Relaxed structures: Pm-3m YB6(111) on P63/mmc Mg(0001)

4 cells of YB6(111) on 13 of Mg(0001), with [1-10] along [7-5-20]; the film is strained by −2.0% and −2.0% in the plane and +2.6% along its normal. The learned potential PET-MAD placed the film on the substrate, for up to three pairs of terminations. DFT then relaxed up to 6 Å on each side of the interface, with the rest of the substrate held and the rest of the film rigid, and the same atoms of each slab alone.

The interface (120 B, 65 Mg and 20 Y atoms), relaxed in r2SCAN+rVV10:
205
Lattice="-3.1418 10.8834 0 -7.8544 -8.1625 0 0 0 35.84" pbc="T T F"
Mg -7.854 -4.534 6.505
Mg -4.713 -4.534 6.505
Mg -9.425 -1.814 6.505
Mg -6.283 -1.814 6.505
Mg -3.142 -1.814 6.505
Mg -7.854 0.907 6.505
Mg -4.713 0.907 6.505
Mg -1.571 0.907 6.505
Mg -9.425 3.628 6.505
Mg -6.283 3.628 6.505
Mg -3.142 3.628 6.505
Mg -4.713 6.349 6.505
Mg -3.142 9.07 6.505
Mg -7.853 -6.35 9.122
Mg -6.282 -3.629 9.122
Mg -7.853 -0.908 9.122
Mg -4.711 -0.908 9.122
Mg -1.57 -0.908 9.122
Mg -9.424 1.813 9.122
Mg -6.282 1.813 9.122
Mg -3.14 1.813 9.122
Mg -7.853 4.534 9.122
Mg -4.711 4.534 9.122
Mg -1.57 4.534 9.122
Mg -6.282 7.254 9.122
Mg -3.14 7.254 9.122
Mg -7.854 -4.535 11.719
Mg -4.713 -4.535 11.719
Mg -9.425 -1.814 11.719
Mg -6.284 -1.814 11.719
Mg -3.142 -1.814 11.719
Mg -7.854 0.907 11.719
Mg -4.713 0.907 11.719
Mg -1.571 0.907 11.719
Mg -9.425 3.628 11.719
Mg -6.284 3.628 11.719
Mg -3.142 3.628 11.719
Mg -4.713 6.349 11.719
Mg -3.142 9.069 11.719
Mg -7.843 -0.899 14.14
Mg -4.763 -0.899 14.167
Mg -3.226 1.793 14.167
Mg -4.604 4.544 14.241
Mg -3.156 7.225 14.183
Mg -7.934 -6.296 14.336
Mg -9.491 1.729 14.343
Mg -6.35 1.793 14.323
Mg -6.221 7.214 14.332
Mg -6.176 -3.627 14.352
Mg -1.649 -0.851 14.361
Mg -7.844 4.478 14.365
Mg -1.487 4.627 14.42
Mg -9.331 -0.751 16.701
Mg -4.659 0.816 16.725
Mg -2.627 3.002 16.736
Mg -4.213 8.295 16.744
Mg -3.802 -1.996 16.768
Mg -6.574 -1.527 16.768
Mg -9.715 3.454 16.756
Mg -5.73 3.646 16.751
Mg -7.567 -4.353 16.984
Mg -7.747 6.069 17.041
Mg -1.764 0.242 17.635
Mg -7.52 1.46 17.645
Mg -3.563 5.601 17.695
B -6.358 -6.161 18.838
B -3.611 -3.319 18.835
B -7.548 -2.425 18.841
B -2.427 -2.066 18.801
B -7.958 -0.743 18.777
B -3.547 1.746 18.766
B -5.237 2.137 18.776
B -4.065 3.399 18.779
B -7.544 -7.392 18.94
B -9.155 -1.96 18.898
B -5.103 7.192 18.895
B -9.066 3.078 18.961
Y -5.054 -0.836 19.613
Y -2.662 8.789 19.575
Y -1.174 3.317 19.7
Y -6.665 4.639 19.697
B -6.066 -4.916 19.871
B -4.857 -3.654 19.88
B -6.566 -3.248 19.883
B -2.168 -0.841 19.893
B -0.948 0.443 19.932
B -7.632 0.467 19.899
B -2.674 0.867 19.903
B -6.405 1.758 19.907
B -8.122 2.183 19.941
B -3.754 4.574 19.924
B -2.515 5.859 19.938
B -4.222 6.293 19.942
B -5.113 -4.647 21.328
B -6.8 -4.237 21.326
B -5.602 -2.985 21.337
B -1.211 -0.565 21.336
B -2.902 -0.155 21.323
B -6.668 0.759 21.329
B -8.357 1.174 21.34
B -1.707 1.1 21.355
B -7.147 2.424 21.358
B -2.776 4.857 21.352
B -4.462 5.282 21.354
B -3.25 6.527 21.367
Y -8.198 -1.709 21.47
Y -4.274 2.416 21.487
Y -9.773 3.78 21.5
Y -5.835 7.839 21.456
B -8.019 -4.591 22.361
B -5.297 -1.769 22.378
B -4.098 -0.521 22.368
B -5.774 -0.108 22.372
B -9.589 0.846 22.364
B -1.378 2.32 22.383
B -6.869 3.668 22.381
B -1.852 3.988 22.375
B -5.675 4.93 22.376
B -7.355 5.346 22.366
B -2.943 7.764 22.377
B -3.425 9.436 22.36
B -8.258 -5.561 23.797
B -8.739 -3.899 23.799
B -4.333 -1.483 23.799
B -6.014 -1.067 23.801
B -9.835 -0.117 23.796
B -4.814 0.179 23.797
B -10.313 1.548 23.789
B -2.086 3.02 23.804
B -5.91 3.961 23.802
B -7.593 4.375 23.798
B -6.394 5.622 23.8
B -3.661 8.465 23.795
Y -5.842 -3.962 24.331
Y -1.915 0.12 24.331
Y -7.413 1.48 24.331
Y -3.486 5.561 24.331
B -7.343 -6.448 24.812
B -8.437 -2.66 24.812
B -3.416 -2.366 24.812
B -7.243 -1.421 24.813
B -8.914 -1.006 24.812
B -4.509 1.421 24.812
B -3.316 2.661 24.813
B -10.007 2.782 24.812
B -4.987 3.075 24.812
B -8.814 4.021 24.813
B -6.08 6.863 24.812
B -4.886 8.102 24.813
B -7.592 -7.413 26.223
B -6.388 -6.163 26.221
B -3.665 -3.331 26.223
B -7.475 -2.39 26.225
B -2.461 -2.082 26.221
B -9.163 -1.971 26.223
B -7.958 -0.721 26.221
B -3.548 1.692 26.225
B -5.236 2.11 26.223
B -9.046 3.052 26.225
B -4.031 3.36 26.221
B -5.119 7.133 26.225
Y -5.054 -0.785 26.739
Y -1.127 3.297 26.739
Y -6.625 4.657 26.739
Y -2.698 8.738 26.739
B -6.079 -4.919 27.201
B -4.895 -3.689 27.202
B -6.553 -3.279 27.204
B -2.152 -0.838 27.201
B -0.968 0.392 27.202
B -7.65 0.522 27.201
B -2.625 0.803 27.204
B -6.466 1.752 27.202
B -8.123 2.163 27.204
B -3.723 4.604 27.201
B -2.539 5.834 27.202
B -4.196 6.244 27.204
B -5.134 -4.641 28.652
B -6.781 -4.235 28.654
B -5.607 -3.016 28.656
B -1.207 -0.56 28.652
B -2.854 -0.153 28.654
B -6.705 0.8 28.652
B -1.68 1.065 28.656
B -8.352 1.207 28.654
B -7.178 2.426 28.656
B -2.778 4.882 28.652
B -4.425 5.288 28.654
B -3.251 6.507 28.656
Y -8.204 -1.691 28.843
Y -4.276 2.39 28.843
Y -9.774 3.751 28.843
Y -5.847 7.832 28.843
B -5.718 -0.154 29.446
B -1.79 3.927 29.446
B -7.289 5.287 29.446
B -3.361 9.369 29.446
B -8.098 -4.619 29.453
B -5.277 -1.682 29.452
B -4.17 -0.537 29.453
B -9.668 0.823 29.453
B -1.35 2.4 29.452
B -6.848 3.76 29.452
B -5.741 4.904 29.453
B -2.921 7.841 29.452

The strained slab of Pm-3m YB6(111) alone (120 B and 20 Y atoms), relaxed in r2SCAN+rVV10:
140
Lattice="-3.1418 10.8834 0 -7.8544 -8.1625 0 0 0 24" pbc="T T F"
B -7.511 -7.389 6.733
B -6.4 -6.235 6.742
B -3.584 -3.308 6.733
B -7.527 -2.332 6.732
B -2.473 -2.153 6.742
B -9.081 -1.947 6.733
B -7.97 -0.793 6.742
B -3.6 1.75 6.732
B -5.154 2.134 6.733
B -9.098 3.11 6.732
B -4.044 3.288 6.742
B -5.171 7.191 6.732
Y -5.052 -0.778 7.373
Y -1.125 3.304 7.373
Y -6.623 4.663 7.373
Y -2.696 8.746 7.373
B -6.076 -4.922 7.604
B -4.884 -3.681 7.595
B -6.551 -3.269 7.594
B -2.149 -0.841 7.604
B -0.957 0.4 7.595
B -7.646 0.52 7.604
B -2.624 0.812 7.594
B -6.455 1.761 7.595
B -8.122 2.172 7.594
B -3.72 4.601 7.604
B -2.528 5.842 7.595
B -4.195 6.254 7.594
B -5.116 -4.643 9.046
B -6.796 -4.227 9.045
B -5.597 -2.983 9.043
B -1.189 -0.562 9.046
B -2.869 -0.146 9.045
B -6.687 0.798 9.046
B -1.669 1.099 9.043
B -8.367 1.214 9.045
B -7.168 2.459 9.043
B -2.76 4.88 9.046
B -4.44 5.295 9.045
B -3.24 6.54 9.043
Y -8.192 -1.682 9.505
Y -4.264 2.399 9.505
Y -9.762 3.759 9.505
Y -5.835 7.84 9.505
B -8.013 -4.581 10.066
B -5.293 -1.754 10.062
B -4.086 -0.5 10.066
B -5.776 -0.082 10.066
B -9.584 0.861 10.066
B -1.365 2.327 10.062
B -6.864 3.687 10.062
B -1.848 4 10.066
B -5.657 4.942 10.066
B -7.346 5.36 10.066
B -2.936 7.769 10.062
B -3.419 9.442 10.066
B -8.259 -5.557 11.482
B -8.74 -3.897 11.486
B -4.331 -1.476 11.482
B -6.012 -1.061 11.483
B -9.829 -0.116 11.482
B -4.812 0.185 11.486
B -10.311 1.545 11.486
B -2.085 3.021 11.483
B -5.902 3.965 11.482
B -7.583 4.381 11.483
B -6.383 5.626 11.486
B -3.656 8.462 11.483
Y -5.838 -3.958 12.007
Y -1.911 0.123 12.007
Y -7.409 1.483 12.007
Y -3.482 5.565 12.007
B -7.339 -6.444 12.488
B -8.433 -2.656 12.488
B -3.412 -2.363 12.488
B -7.239 -1.417 12.489
B -8.91 -1.002 12.488
B -4.505 1.425 12.488
B -3.312 2.664 12.489
B -10.004 2.785 12.488
B -4.983 3.079 12.488
B -8.81 4.024 12.489
B -6.076 6.867 12.488
B -4.883 8.106 12.489
B -7.588 -7.409 13.898
B -6.384 -6.159 13.897
B -3.661 -3.328 13.898
B -7.471 -2.386 13.9
B -2.457 -2.078 13.897
B -9.159 -1.968 13.898
B -7.955 -0.718 13.897
B -3.544 1.695 13.9
B -5.232 2.114 13.898
B -9.042 3.055 13.9
B -4.027 3.364 13.897
B -5.115 7.137 13.9
Y -5.05 -0.781 14.415
Y -1.123 3.3 14.415
Y -6.621 4.661 14.415
Y -2.694 8.742 14.415
B -6.075 -4.916 14.876
B -4.891 -3.686 14.878
B -6.549 -3.275 14.88
B -2.148 -0.835 14.876
B -0.964 0.396 14.878
B -7.646 0.526 14.876
B -2.621 0.806 14.88
B -6.462 1.756 14.878
B -8.12 2.167 14.88
B -3.719 4.607 14.876
B -2.535 5.837 14.878
B -4.192 6.248 14.88
B -5.131 -4.638 16.328
B -6.777 -4.231 16.329
B -5.603 -3.012 16.332
B -1.203 -0.557 16.328
B -2.85 -0.15 16.329
B -6.701 0.804 16.328
B -1.676 1.069 16.332
B -8.348 1.211 16.329
B -7.174 2.429 16.332
B -2.774 4.885 16.328
B -4.421 5.292 16.329
B -3.247 6.51 16.332
Y -8.2 -1.687 16.519
Y -4.272 2.394 16.519
Y -9.771 3.754 16.519
Y -5.843 7.836 16.519
B -8.094 -4.615 17.129
B -5.273 -1.678 17.128
B -4.167 -0.534 17.129
B -5.714 -0.151 17.122
B -9.665 0.827 17.129
B -1.346 2.403 17.128
B -6.844 3.763 17.128
B -1.787 3.93 17.122
B -5.737 4.908 17.129
B -7.285 5.291 17.122
B -2.917 7.845 17.128
B -3.357 9.372 17.122
